Relaxed structures: P42/mnm MoO2(101) on F-43m ZnSe(110)

4 cells of MoO2(101) on 5 of ZnSe(110), with [10-1] along [001]; the film is strained by +1.6% and +0.7% in the plane and −0.9% along its normal. The learned potential PET-MAD placed the film on the substrate, for up to three pairs of terminations. DFT then relaxed up to 6 Å on each side of the interface, with the rest of the substrate held and the rest of the film rigid, and the same atoms of each slab alone.

The strained slab of P42/mnm MoO2(101) alone (40 Mo and 80 O atoms), relaxed in r2SCAN+rVV10:
120
Lattice="0 5.6447 0 -19.9571 0 0 0 0 24" pbc="T T F"
O -17.909 0.055 6.789
O -12.919 0.055 6.789
O -7.931 0.055 6.789
O -2.941 0.056 6.789
O -18.006 2.878 6.789
O -13.017 2.877 6.789
O -8.028 2.878 6.789
O -3.038 2.878 6.789
Mo -19.091 1.476 7.319
Mo -14.102 1.476 7.319
Mo -9.113 1.476 7.319
Mo -4.123 1.476 7.319
Mo -16.823 4.299 7.319
Mo -11.834 4.299 7.319
Mo -6.845 4.299 7.319
Mo -1.855 4.299 7.319
O -15.648 2.421 7.898
O -10.659 2.421 7.898
O -5.67 2.421 7.899
O -0.681 2.421 7.898
O -15.277 5.244 7.898
O -10.288 5.243 7.898
O -5.299 5.243 7.898
O -0.309 5.243 7.898
O -18.192 1.349 9.03
O -13.203 1.349 9.03
O -8.213 1.349 9.03
O -3.224 1.349 9.03
O -17.723 4.172 9.03
O -12.734 4.172 9.03
O -7.745 4.171 9.03
O -2.755 4.172 9.03
Mo -16.701 2.491 9.761
Mo -11.712 2.492 9.761
Mo -6.723 2.491 9.761
Mo -1.733 2.491 9.761
Mo -19.213 5.314 9.762
Mo -14.223 5.314 9.762
Mo -9.234 5.314 9.762
Mo -4.245 5.314 9.762
O -15.639 0.887 10.291
O -10.65 0.887 10.291
O -5.661 0.887 10.291
O -0.671 0.887 10.291
O -15.285 3.709 10.29
O -10.296 3.709 10.29
O -5.307 3.709 10.29
O -0.318 3.709 10.29
O -18.137 0.105 11.373
O -13.148 0.105 11.373
O -8.158 0.105 11.373
O -3.169 0.105 11.373
O -17.778 2.927 11.371
O -12.789 2.927 11.371
O -7.8 2.927 11.371
O -2.81 2.927 11.371
Mo -16.71 1.327 11.93
Mo -11.72 1.327 11.93
Mo -6.731 1.327 11.93
Mo -1.742 1.327 11.93
Mo -19.204 4.146 11.93
Mo -14.215 4.146 11.93
Mo -9.226 4.146 11.93
Mo -4.236 4.146 11.93
O -15.197 2.464 12.64
O -10.208 2.464 12.64
O -5.219 2.464 12.64
O -0.23 2.464 12.64
O -15.729 5.287 12.638
O -10.739 5.287 12.638
O -5.75 5.287 12.638
O -0.761 5.287 12.638
O -17.702 1.321 13.706
O -12.713 1.321 13.706
O -7.724 1.321 13.706
O -2.735 1.321 13.706
O -18.209 4.141 13.706
O -13.22 4.141 13.706
O -8.23 4.141 13.706
O -3.241 4.141 13.706
Mo -19.138 2.452 14.431
Mo -14.149 2.452 14.431
Mo -9.159 2.452 14.431
Mo -4.17 2.452 14.431
Mo -16.775 5.275 14.434
Mo -11.786 5.275 14.434
Mo -6.796 5.275 14.434
Mo -1.807 5.275 14.434
O -15.295 0.859 14.972
O -10.305 0.859 14.972
O -5.316 0.859 14.972
O -0.327 0.859 14.972
O -15.631 3.68 14.968
O -10.642 3.68 14.968
O -5.652 3.68 14.968
O -0.663 3.68 14.968
O -18.102 2.815 16.148
O -13.113 2.815 16.148
O -8.123 2.815 16.148
O -3.134 2.815 16.148
O -17.812 5.637 16.149
O -12.823 5.637 16.149
O -7.834 5.637 16.149
O -2.845 5.637 16.149
Mo -19.365 1.276 16.582
Mo -14.375 1.276 16.582
Mo -9.386 1.276 16.582
Mo -4.397 1.276 16.582
Mo -16.544 4.097 16.583
Mo -11.555 4.097 16.583
Mo -6.566 4.097 16.583
Mo -1.576 4.097 16.583
O -15.572 2.509 17.295
O -10.583 2.509 17.295
O -5.593 2.509 17.295
O -0.604 2.509 17.295
O -15.351 5.329 17.294
O -10.361 5.329 17.294
O -5.372 5.329 17.294
O -0.383 5.329 17.294
